Relaxed surfaces of NbReMo2 (F-43m)

Miller indices refer to the conventional cell with roughly a = 6.3 Å. A slab's termination, or an adsorbate's site, needn't be the most stable one. Unless it was free, the lattice is the bulk crystal's, which may come from another functional.

A (110) slab (12 Mo, 6 Nb and 6 Re atoms), relaxed in r2SCAN:
24
Lattice="4.4802 0 0 0 6.3359 0 0 0 25.9804" pbc="T T F"
Nb 0 0.012 7.37
Re 2.24 1.597 7.546
Mo 0 3.151 7.511
Mo 2.24 4.733 7.464
Mo 0 1.577 9.633
Nb 2.24 3.173 9.638
Re 0 4.765 9.604
Mo 2.24 6.335 9.599
Nb 0 0 11.865
Re 2.24 1.588 11.871
Mo 0 3.167 11.873
Mo 2.24 4.75 11.867
Mo 0 1.582 14.114
Nb 2.24 3.168 14.116
Re 0 4.756 14.109
Mo 2.24 6.335 14.108
Nb 0 0.005 16.343
Mo 2.24 4.745 16.348
Re 2.24 1.597 16.376
Mo 0 3.167 16.382
Re 0 4.765 18.435
Mo 0 1.565 18.516
Mo 2.24 6.319 18.469
Nb 2.24 3.18 18.611

A (110) slab with Mo6Nb2 beyond the crystal's formula (14 Mo, 6 Nb and 4 Re atoms), relaxed in r2SCAN:
24
Lattice="4.4802 0 0 0 6.3359 0 0 0 25.9804" pbc="T T F"
Nb 0 6.322 7.392
Mo 2.24 1.593 7.468
Mo 0 3.16 7.524
Mo 2.24 4.738 7.479
Mo 2.24 0.005 9.604
Mo 0 1.576 9.627
Nb 2.24 3.172 9.641
Re 0 4.764 9.616
Nb 0 0.003 11.866
Re 2.24 1.59 11.876
Mo 0 3.172 11.874
Mo 2.24 4.752 11.863
Mo 2.24 0.004 14.106
Mo 0 1.585 14.117
Nb 2.24 3.171 14.114
Re 0 4.758 14.105
Nb 0 0.004 16.34
Re 2.24 1.596 16.365
Mo 0 3.173 16.376
Mo 2.24 4.744 16.353
Mo 0 1.57 18.501
Mo 0 4.761 18.512
Mo 2.24 6.328 18.456
Nb 2.24 3.154 18.589

A (110) slab with Mo6Nb2 beyond the crystal's formula (22 Mo, 10 Nb and 8 Re atoms), relaxed in r2SCAN:
40
Lattice="6.3359 0 0 0 8.9603 0 0 0 23.7403" pbc="T T F"
Nb 6.333 4.499 7.381
Nb 6.333 8.942 7.381
Mo 1.592 2.24 7.459
Mo 4.741 2.24 7.462
Mo 3.155 4.482 7.521
Mo 4.731 6.72 7.483
Mo 3.155 8.958 7.521
Re 1.598 6.72 7.555
Mo 1.575 0.009 9.63
Re 4.768 0.002 9.614
Mo 0.002 2.24 9.588
Nb 3.175 2.24 9.639
Mo 1.575 4.471 9.63
Re 4.768 4.478 9.614
Mo 0.001 6.72 9.602
Nb 3.176 6.72 9.646
Nb 0.001 0.004 11.87
Mo 3.167 0 11.87
Re 1.592 2.24 11.87
Mo 4.754 2.24 11.87
Nb 0.001 4.477 11.87
Mo 3.167 4.48 11.87
Re 1.588 6.72 11.87
Mo 4.754 6.72 11.87
Mo 1.575 0.009 14.11
Re 4.768 0.002 14.127
Nb 3.175 2.24 14.102
Mo 1.575 4.471 14.11
Re 4.768 4.478 14.127
Mo 0.001 6.72 14.138
Nb 3.176 6.72 14.095
Mo 0.002 2.24 14.153
Mo 3.155 4.482 16.219
Re 1.598 6.72 16.185
Mo 3.155 8.958 16.219
Mo 1.592 2.24 16.281
Mo 4.741 2.24 16.279
Mo 4.731 6.72 16.258
Nb 6.333 4.499 16.36
Nb 6.333 8.942 16.36

A (110) slab with Nb3Re beyond the crystal's formula (18 Mo, 12 Nb and 10 Re atoms), relaxed in r2SCAN:
40
Lattice="6.3359 0 0 0 8.9603 0 0 0 23.7403" pbc="T T F"
Nb 0.011 0 7.376
Nb 3.155 0 7.389
Nb 0.011 4.48 7.376
Re 1.586 2.261 7.548
Mo 4.755 2.269 7.463
Mo 3.151 4.48 7.511
Re 1.586 6.7 7.548
Mo 4.755 6.692 7.463
Mo 1.57 0 9.636
Re 4.764 0 9.604
Nb 3.174 2.23 9.634
Mo 6.333 2.249 9.6
Mo 1.578 4.48 9.646
Re 4.761 4.48 9.619
Nb 3.174 6.73 9.634
Mo 6.333 6.711 9.6
Mo 3.161 0 11.869
Nb 6.333 0 11.855
Re 1.585 2.24 11.87
Mo 4.748 2.24 11.87
Mo 3.161 4.48 11.871
Nb 6.333 4.48 11.885
Re 1.585 6.72 11.87
Mo 4.748 6.72 11.87
Mo 1.578 0 14.094
Re 4.761 0 14.122
Nb 3.174 2.25 14.106
Mo 6.333 2.231 14.14
Mo 1.57 4.48 14.105
Re 4.764 4.48 14.137
Nb 3.174 6.711 14.106
Mo 6.333 6.729 14.14
Mo 3.151 0 16.23
Re 1.586 2.219 16.192
Re 1.586 6.741 16.192
Mo 4.755 2.212 16.277
Mo 4.755 6.749 16.277
Nb 0.011 0 16.364
Nb 0.011 4.48 16.364
Nb 3.155 4.48 16.352

A (110) slab with Nb3Re beyond the crystal's formula (10 Mo, 8 Nb and 6 Re atoms), relaxed in r2SCAN:
24
Lattice="4.4802 0 0 0 6.3359 0 0 0 25.9804" pbc="T T F"
Nb 0 0.01 7.38
Nb 0 3.153 7.391
Re 2.24 1.572 7.545
Mo 2.24 4.776 7.467
Mo 2.24 0 9.609
Mo 0 1.574 9.646
Nb 2.24 3.173 9.63
Re 0 4.76 9.618
Re 2.24 1.585 11.875
Mo 0 3.163 11.877
Mo 2.24 4.748 11.869
Nb 0 6.333 11.86
Mo 0 1.58 14.112
Nb 2.24 3.166 14.12
Re 0 4.753 14.105
Mo 2.24 6.331 14.103
Mo 2.24 4.742 16.335
Nb 0 0.005 16.351
Re 2.24 1.592 16.363
Mo 0 3.168 16.372
Re 0 4.74 18.436
Mo 0 1.608 18.513
Nb 2.24 3.178 18.6
Nb 2.24 6.321 18.589

A (110) slab with Mo4Nb4 beyond the crystal's formula (20 Mo, 12 Nb and 8 Re atoms), relaxed in r2SCAN:
40
Lattice="6.3359 0 0 0 8.9603 0 0 0 23.7403" pbc="T T F"
Nb 1.592 2.24 7.3
Nb 6.31 4.528 7.371
Nb 6.31 8.912 7.371
Mo 4.744 2.24 7.46
Mo 3.16 4.492 7.507
Mo 4.722 6.72 7.497
Mo 3.16 8.949 7.507
Re 1.598 6.72 7.56
Mo 1.576 0.025 9.618
Re 4.767 0.002 9.622
Mo 0.008 2.24 9.593
Nb 3.184 2.24 9.646
Mo 1.576 4.456 9.618
Re 4.767 4.478 9.622
Mo 0.008 6.72 9.612
Nb 3.176 6.72 9.649
Nb 0.006 0.002 11.87
Re 1.599 2.24 11.87
Mo 4.762 2.24 11.87
Nb 0.006 4.478 11.87
Mo 3.173 4.483 11.87
Re 1.59 6.72 11.87
Mo 4.756 6.72 11.87
Mo 3.173 8.957 11.87
Mo 1.576 0.025 14.123
Re 4.767 0.002 14.118
Mo 0.008 2.24 14.147
Nb 3.184 2.24 14.094
Mo 1.576 4.456 14.123
Re 4.767 4.478 14.118
Mo 0.008 6.72 14.128
Nb 3.176 6.72 14.092
Mo 3.16 4.492 16.234
Re 1.598 6.72 16.18
Mo 4.722 6.72 16.243
Mo 3.16 8.949 16.234
Mo 4.744 2.24 16.281
Nb 1.592 2.24 16.44
Nb 6.31 4.528 16.369
Nb 6.31 8.912 16.369

A (110) slab with Nb9Re3 beyond the crystal's formula (14 Mo, 16 Nb and 10 Re atoms), relaxed in r2SCAN:
40
Lattice="6.3359 0 0 0 8.9603 0 0 0 23.7403" pbc="T T F"
Nb 4.77 2.24 7.295
Nb 0.028 4.504 7.373
Nb 3.145 4.504 7.379
Nb 0.028 8.936 7.373
Nb 3.145 8.937 7.379
Re 1.571 2.24 7.543
Mo 4.779 6.72 7.47
Re 1.575 6.72 7.561
Re 4.76 0.019 9.606
Nb 3.169 2.24 9.632
Mo 6.333 2.24 9.617
Re 4.76 4.461 9.606
Nb 3.176 6.72 9.638
Mo 6.331 6.72 9.617
Mo 1.573 0 9.654
Mo 1.573 4.48 9.654
Mo 3.156 0.001 11.87
Re 1.579 2.24 11.87
Mo 4.743 2.24 11.87
Mo 3.156 4.48 11.87
Nb 6.33 4.483 11.87
Re 1.583 6.72 11.87
Mo 4.745 6.72 11.87
Nb 6.33 8.958 11.87
Mo 1.573 0 14.086
Re 4.76 0.019 14.135
Nb 3.169 2.24 14.108
Mo 6.333 2.24 14.123
Mo 1.573 4.48 14.086
Re 4.76 4.461 14.135
Nb 3.176 6.72 14.103
Mo 6.331 6.72 14.123
Re 1.571 2.24 16.197
Re 1.575 6.72 16.179
Mo 4.779 6.72 16.27
Nb 4.77 2.24 16.445
Nb 0.028 4.504 16.367
Nb 3.145 4.504 16.362
Nb 0.028 8.936 16.367
Nb 3.145 8.937 16.362

A (110) slab with NbRe3 beyond the crystal's formula (18 Mo, 10 Nb and 12 Re atoms), relaxed in r2SCAN:
40
Lattice="6.3359 0 0 0 8.9603 0 0 0 23.7403" pbc="T T F"
Nb 0.017 0 7.363
Nb 0.014 4.48 7.356
Re 1.612 2.227 7.546
Mo 4.713 2.216 7.464
Mo 3.145 4.48 7.512
Re 1.612 6.734 7.546
Mo 4.713 6.744 7.464
Re 3.149 0 7.586
Mo 1.569 0 9.646
Re 4.778 0 9.616
Nb 3.175 2.242 9.644
Mo 6.334 2.234 9.585
Mo 1.572 4.48 9.621
Re 4.774 4.48 9.591
Nb 3.175 6.718 9.644
Mo 6.334 6.726 9.585
Nb 0.001 0 11.887
Mo 3.169 0 11.877
Re 1.584 2.24 11.87
Mo 4.75 2.24 11.87
Nb 0.001 4.48 11.854
Mo 3.169 4.48 11.863
Re 1.584 6.72 11.87
Mo 4.75 6.72 11.87
Mo 1.572 0 14.119
Re 4.774 0 14.149
Nb 3.175 2.238 14.096
Mo 1.569 4.48 14.094
Re 4.778 4.48 14.124
Nb 3.175 6.722 14.096
Mo 6.334 2.246 14.155
Mo 6.334 6.714 14.155
Mo 3.145 0 16.228
Re 1.612 2.253 16.194
Re 3.149 4.48 16.154
Re 1.612 6.707 16.194
Mo 4.713 2.264 16.277
Mo 4.713 6.696 16.277
Nb 0.014 0 16.385
Nb 0.017 4.48 16.377

A (110) slab with Mo4Nb4 beyond the crystal's formula (12 Mo, 8 Nb and 4 Re atoms), relaxed in r2SCAN:
24
Lattice="4.4802 0 0 0 6.3359 0 0 0 25.9804" pbc="T T F"
Nb 2.24 1.595 7.303
Nb 0 6.282 7.393
Mo 0 3.174 7.521
Mo 2.24 4.734 7.477
Mo 2.24 0.008 9.615
Mo 0 1.572 9.61
Re 0 4.764 9.622
Nb 2.24 3.177 9.652
Nb 0 0.008 11.867
Re 2.24 1.596 11.881
Mo 0 3.178 11.881
Mo 2.24 4.758 11.863
Mo 2.24 0.01 14.099
Mo 0 1.59 14.117
Nb 2.24 3.176 14.113
Re 0 4.764 14.1
Nb 0 0.009 16.328
Re 2.24 1.596 16.359
Mo 0 3.176 16.365
Mo 2.24 4.74 16.37
Mo 2.24 0.006 18.459
Mo 0 1.566 18.503
Nb 2.24 3.114 18.588
Nb 0 4.763 18.678

A (110) slab with Mo6Re2 beyond the crystal's formula (22 Mo, 8 Nb and 10 Re atoms), relaxed in r2SCAN:
40
Lattice="6.3359 0 0 0 8.9603 0 0 0 23.7403" pbc="T T F"
Nb 0.011 4.48 7.362
Mo 0.013 0 7.483
Mo 3.142 0 7.501
Mo 4.758 2.205 7.477
Mo 3.14 4.48 7.499
Mo 4.758 6.755 7.477
Re 1.592 2.233 7.555
Re 1.592 6.728 7.555
Mo 1.57 0 9.628
Re 4.766 0 9.607
Nb 3.175 2.234 9.635
Mo 6.331 2.252 9.596
Mo 1.576 4.48 9.625
Re 4.764 4.48 9.595
Nb 3.175 6.726 9.635
Mo 6.331 6.708 9.596
Mo 3.165 0 11.884
Nb 6.333 0 11.872
Re 1.586 2.24 11.87
Mo 4.749 2.24 11.87
Mo 3.165 4.48 11.857
Nb 6.333 4.48 11.868
Re 1.586 6.72 11.87
Mo 4.749 6.72 11.87
Mo 1.576 0 14.115
Re 4.764 0 14.145
Nb 3.175 2.246 14.105
Mo 6.331 2.228 14.144
Mo 1.57 4.48 14.113
Re 4.766 4.48 14.133
Nb 3.175 6.714 14.105
Mo 6.331 6.732 14.144
Mo 3.14 0 16.242
Re 1.592 2.248 16.185
Mo 3.142 4.48 16.239
Re 1.592 6.713 16.185
Mo 4.758 2.275 16.264
Mo 0.013 4.48 16.258
Mo 4.758 6.685 16.264
Nb 0.011 0 16.379

A (110) slab with Nb6Re2 beyond the crystal's formula (8 Mo, 10 Nb and 6 Re atoms), relaxed in r2SCAN:
24
Lattice="4.4802 0 0 0 6.3359 0 0 0 25.9804" pbc="T T F"
Nb 2.24 4.776 7.311
Nb 0 0.045 7.376
Nb 0 3.132 7.385
Re 2.24 1.573 7.555
Nb 2.24 3.172 9.642
Re 0 4.761 9.596
Mo 2.24 6.334 9.624
Mo 0 1.576 9.65
Re 2.24 1.58 11.877
Mo 0 3.158 11.882
Mo 2.24 4.745 11.874
Nb 0 6.33 11.863
Mo 0 1.577 14.106
Nb 2.24 3.162 14.117
Re 0 4.748 14.104
Mo 2.24 6.326 14.099
Nb 0 0.004 16.338
Mo 2.24 4.744 16.33
Re 2.24 1.593 16.384
Mo 0 3.166 16.356
Re 0 4.741 18.426
Nb 2.24 3.213 18.604
Nb 2.24 6.3 18.595
Nb 0 1.608 18.669

A (110) slab with NbRe3 beyond the crystal's formula (10 Mo, 6 Nb and 8 Re atoms), relaxed in r2SCAN:
24
Lattice="4.4802 0 0 0 6.3359 0 0 0 25.9804" pbc="T T F"
Nb 0 0.02 7.347
Re 2.24 1.614 7.538
Mo 2.24 4.695 7.457
Re 0 3.153 7.576
Mo 0 1.571 9.631
Nb 2.24 3.174 9.64
Re 0 4.773 9.599
Mo 2.24 6.335 9.584
Nb 0 0.004 11.871
Re 2.24 1.588 11.871
Mo 0 3.172 11.867
Mo 2.24 4.75 11.867
Mo 2.24 0.004 14.113
Mo 0 1.582 14.114
Nb 2.24 3.172 14.11
Re 0 4.756 14.109
Nb 0 0.006 16.34
Mo 2.24 4.738 16.35
Re 2.24 1.605 16.381
Mo 0 3.167 16.397
Re 0 4.782 18.443
Re 2.24 6.321 18.404
Mo 0 1.527 18.523
Nb 2.24 3.188 18.633

A (110) slab with Mo6Re2 beyond the crystal's formula (14 Mo, 4 Nb and 6 Re atoms), relaxed in r2SCAN:
24
Lattice="4.4802 0 0 0 6.3359 0 0 0 25.9804" pbc="T T F"
Mo 0 0.007 7.473
Re 2.24 1.584 7.55
Mo 0 3.14 7.487
Mo 2.24 4.79 7.471
Mo 0 1.573 9.615
Nb 2.24 3.174 9.627
Re 0 4.76 9.592
Mo 2.24 6.332 9.599
Re 2.24 1.585 11.87
Mo 0 3.16 11.879
Mo 2.24 4.748 11.866
Nb 0 6.329 11.859
Mo 0 1.58 14.114
Nb 2.24 3.161 14.121
Re 0 4.753 14.11
Mo 2.24 6.328 14.101
Nb 0 0.006 16.353
Re 2.24 1.592 16.388
Mo 0 3.164 16.382
Mo 2.24 4.741 16.365
Re 0 4.751 18.431
Mo 0 1.623 18.509
Mo 2.24 3.175 18.507
Mo 2.24 6.308 18.494

A (110) slab with Nb3Re9 beyond the crystal's formula (14 Mo, 10 Nb and 16 Re atoms), relaxed in r2SCAN:
40
Lattice="6.3359 0 0 0 8.9603 0 0 0 23.7403" pbc="T T F"
Nb 6.319 0 7.334
Nb 6.319 4.48 7.324
Re 1.63 2.22 7.544
Mo 3.158 4.48 7.475
Re 1.63 6.74 7.544
Re 3.156 0 7.552
Re 4.709 2.227 7.553
Re 4.709 6.733 7.553
Mo 1.572 0 9.628
Re 4.774 0 9.622
Mo 0.005 2.235 9.58
Nb 3.173 2.244 9.645
Mo 1.572 4.48 9.603
Re 4.773 4.48 9.598
Mo 0.005 6.726 9.58
Nb 3.173 6.716 9.645
Nb 0.002 0 11.887
Mo 3.168 0 11.877
Re 1.587 2.24 11.87
Mo 4.758 2.24 11.87
Nb 0.002 4.48 11.854
Mo 3.168 4.48 11.864
Re 1.587 6.72 11.87
Mo 4.758 6.72 11.87
Mo 1.572 0 14.137
Re 4.773 0 14.143
Nb 3.173 2.236 14.095
Mo 1.572 4.48 14.113
Re 4.774 4.48 14.119
Nb 3.173 6.724 14.095
Mo 0.005 2.245 14.16
Mo 0.005 6.715 14.16
Re 1.63 2.26 16.196
Re 4.709 2.253 16.187
Re 3.156 4.48 16.188
Re 1.63 6.7 16.196
Re 4.709 6.707 16.187
Mo 3.158 0 16.265
Nb 6.319 0 16.417
Nb 6.319 4.48 16.407
